Relaxed crystal structures

Nd6IrTe5 (C2/m), relaxed in r2SCAN+rVV10:
{"group": "C2/m", "cell": {"a": 7.777, "b": 13.383, "c": 7.716, "beta": 109.42}, "sites": [["Nd", "4i", 0.2206, 0, 0.7666], ["Nd", "8j", 0.2233, 0.1497, 0.225], ["Ir", "2a", 0, 0, 0], ["Te", "2d", 0, 0.5, 0.5], ["Te", "4g", 0, 0.3355, 0], ["Te", "4h", 0, 0.1786, 0.5]]}

NdSiTe (P4/nmm), relaxed in r2SCAN+rVV10:
{"group": "P4/nmm", "origin": 2, "cell": {"a": 4.056, "c": 9.644}, "sites": [["Si", "2a", 0.75, 0.25, 0], ["Nd", "2c", 0.25, 0.25, 0.2576], ["Te", "2c", 0.25, 0.25, 0.6193]]}

CsNd3Te4 (P63/mmc), relaxed in r2SCAN+rVV10:
{"group": "P6_3/mmc", "cell": {"a": 4.542, "c": 32.261}, "sites": [["Cs", "2c", "1/3", "2/3", 0.25], ["Nd", "2a", 0, 0, 0], ["Nd", "4f", "2/3", "1/3", 0.1116], ["Te", "4f", "1/3", "2/3", 0.0558], ["Te", "4e", 0, 0, 0.1665]]}

CsNd12Te14 (Pmm2), relaxed in r2SCAN+rVV10:
{"group": "Pmm2", "cell": {"a": 4.489, "b": 27.641, "c": 7.717}, "sites": [["Cs", "1b", 0, 0.5, 0.3407], ["Te", "1a", 0, 0, -0.0031], ["Te", "1c", 0.5, 0, 0.4969], ["Nd", "2g", 0, 0.0711, 0.3316], ["Nd", "2h", 0.5, 0.0711, 0.8308], ["Te", "2g", 0, 0.1348, 0.6658], ["Te", "2h", 0.5, 0.1347, 0.1656], ["Nd", "2g", 0, 0.1988, 0], ["Nd", "2h", 0.5, 0.1986, 0.5003], ["Te", "2g", 0, 0.2676, 0.3341], ["Te", "2h", 0.5, 0.2673, 0.8347], ["Nd", "2g", 0, 0.3368, 0.6704], ["Nd", "2h", 0.5, 0.338, 0.1666], ["Te", "2g", 0, 0.4, 0.0002], ["Te", "2h", 0.5, 0.3993, 0.505]]}

NaNd12Te14 (Pmm2), relaxed in r2SCAN+rVV10:
{"group": "Pmm2", "cell": {"a": 4.471, "b": 26.22, "c": 7.713}, "sites": [["Na", "1b", 0, 0.5, 0.3332], ["Te", "1a", 0, 0, -0.0018], ["Te", "1c", 0.5, 0, 0.4976], ["Nd", "2g", 0, 0.0753, 0.332], ["Nd", "2h", 0.5, 0.0751, 0.8312], ["Te", "2g", 0, 0.1424, 0.6665], ["Te", "2h", 0.5, 0.1424, 0.1653], ["Nd", "2g", 0, 0.2103, 0.0002], ["Nd", "2h", 0.5, 0.2096, 0.4998], ["Te", "2g", 0, 0.2827, 0.3347], ["Te", "2h", 0.5, 0.2827, 0.8322], ["Nd", "2g", 0, 0.3568, 0.6691], ["Nd", "2h", 0.5, 0.3565, 0.1647], ["Te", "2g", 0, 0.4224, 0.001], ["Te", "2h", 0.5, 0.4227, 0.5011]]}

NaNd12Te14 (Pmma), no spin, relaxed in r2SCAN+rVV10:
{"group": "Pmma", "cell": {"a": 51.681, "b": 4.475, "c": 7.732}, "sites": [["Na", "2a", 0, 0, 0], ["Te", "4i", 0.036, 0, 0.3344], ["Te", "4j", 0.0361, 0.5, 0.8303], ["Nd", "4i", 0.0696, 0, 0.6635], ["Nd", "4j", 0.0693, 0.5, 0.1683], ["Te", "4i", 0.1069, 0, -0.0011], ["Te", "4j", 0.1069, 0.5, 0.5001], ["Nd", "4i", 0.1437, 0, 0.3331], ["Nd", "4j", 0.1439, 0.5, 0.8328], ["Te", "4i", 0.1779, 0, 0.6664], ["Te", "4j", 0.1779, 0.5, 0.1671], ["Nd", "4i", 0.2118, 0, 0], ["Nd", "4j", 0.2119, 0.5, 0.5007], ["Te", "2e", 0.25, 0, 0.3339], ["Te", "2f", 0.25, 0.5, 0.8341]]}

K2Nd18Te21 (P-62m), relaxed in r2SCAN+rVV10:
{"group": "P-62m", "cell": {"a": 7.764, "c": 26.689}, "sites": [["K", "2d", "1/3", "2/3", 0.5], ["Te", "3f", 0.3333, 0, 0], ["Nd", "2e", 0, 0, 0.0733], ["Nd", "4h", "1/3", "2/3", 0.0732], ["Te", "6i", 0.6665, 0, 0.1387], ["Nd", "6i", 0.333, 0, 0.2047], ["Te", "2e", 0, 0, 0.2755], ["Te", "4h", "1/3", "2/3", 0.2754], ["Nd", "6i", 0.6662, 0, 0.3465], ["Te", "6i", 0.3313, 0, 0.4119]]}

NdAuTe (P4/nmm), relaxed in r2SCAN+rVV10:
{"group": "P4/nmm", "origin": 2, "cell": {"a": 4.359, "c": 8.627}, "sites": [["Au", "2a", 0.75, 0.25, 0], ["Nd", "2c", 0.25, 0.25, 0.2567], ["Te", "2c", 0.25, 0.25, 0.6404]]}

BaNd18Te21 (P-62m), relaxed in r2SCAN+rVV10:
{"group": "P-62m", "cell": {"a": 7.745, "c": 26.595}, "sites": [["Ba", "1b", 0, 0, 0.5], ["Te", "3f", 0.3334, 0, 0], ["Nd", "2e", 0, 0, 0.0736], ["Nd", "4h", "1/3", "2/3", 0.0736], ["Te", "6i", 0.6669, 0, 0.1397], ["Nd", "6i", 0.3341, 0, 0.2061], ["Te", "2e", 0, 0, 0.2772], ["Te", "4h", "1/3", "2/3", 0.2775], ["Nd", "6i", 0.6669, 0, 0.3491], ["Te", "6i", 0.3361, 0, 0.415]]}

K2Nd18Te21 (C2/m), relaxed in r2SCAN+rVV10:
{"group": "C2/m", "cell": {"a": 7.786, "b": 13.465, "c": 26.566, "beta": 95.66}, "sites": [["K", "4g", 0, 0.3333, 0], ["Te", "4i", 0.3603, 0, 0.0874], ["Te", "8j", 0.3641, 0.3347, 0.0873], ["Nd", "4i", 0.717, 0, 0.1532], ["Nd", "8j", 0.718, 0.333, 0.1532], ["Te", "4i", 0.0752, 0, 0.2246], ["Te", "8j", 0.0753, 0.3333, 0.2248], ["Nd", "4i", 0.4318, 0, 0.2946], ["Nd", "8j", 0.4327, 0.3336, 0.2946], ["Te", "4i", 0.7878, 0, 0.363], ["Te", "8j", 0.7881, 0.3332, 0.363], ["Nd", "4i", 0.1439, 0, 0.4314], ["Nd", "8j", 0.1438, 0.3333, 0.4315], ["Te", "2d", 0, 0.5, 0.5], ["Te", "4h", 0, 0.1666, 0.5]]}

K2Nd18Te21 (P-3), relaxed in r2SCAN+rVV10:
{"group": "P-3", "cell": {"a": 11.901, "c": 10.986}, "sites": [["K", "2d", "2/3", "1/3", 0.3354], ["Nd", "6g", 0.1484, 0.4303, -0.0007], ["Nd", "6g", 0.8181, 0.7671, 0.3305], ["Nd", "6g", 0.5222, 0.8997, 0.3298], ["Te", "1b", 0, 0, 0.5], ["Te", "2d", "2/3", "1/3", 0.8358], ["Te", "6g", 0.136, 0.4216, 0.4973], ["Te", "6g", 0.8141, 0.7654, 0.8401], ["Te", "6g", 0.5273, 0.9115, 0.8338]]}
